Relaxed crystal structures

MnPdSb (P4/nmm), relaxed in r2SCAN:
{"group": "P4/nmm", "origin": 2, "cell": {"a": 4.194, "c": 6.433}, "sites": [["Pd", "2a", 0.75, 0.25, 0], ["Mn", "2c", 0.25, 0.25, 0.2858], ["Sb", "2c", 0.25, 0.25, 0.7156]]}

MnPtAs (P4/nmm), relaxed in PBE:
{"group": "P4/nmm", "origin": 2, "cell": {"a": 3.945, "c": 6.365}, "sites": [["Pt", "2a", 0.75, 0.25, 0], ["Mn", "2c", 0.25, 0.25, 0.3124], ["As", "2c", 0.25, 0.25, 0.7065]]}

MnPdGe (P4/nmm), relaxed in r2SCAN:
{"group": "P4/nmm", "origin": 2, "cell": {"a": 3.861, "c": 6.316}, "sites": [["Pd", "2a", 0.75, 0.25, 0], ["Mn", "2c", 0.25, 0.25, 0.331], ["Ge", "2c", 0.25, 0.25, 0.7258]]}
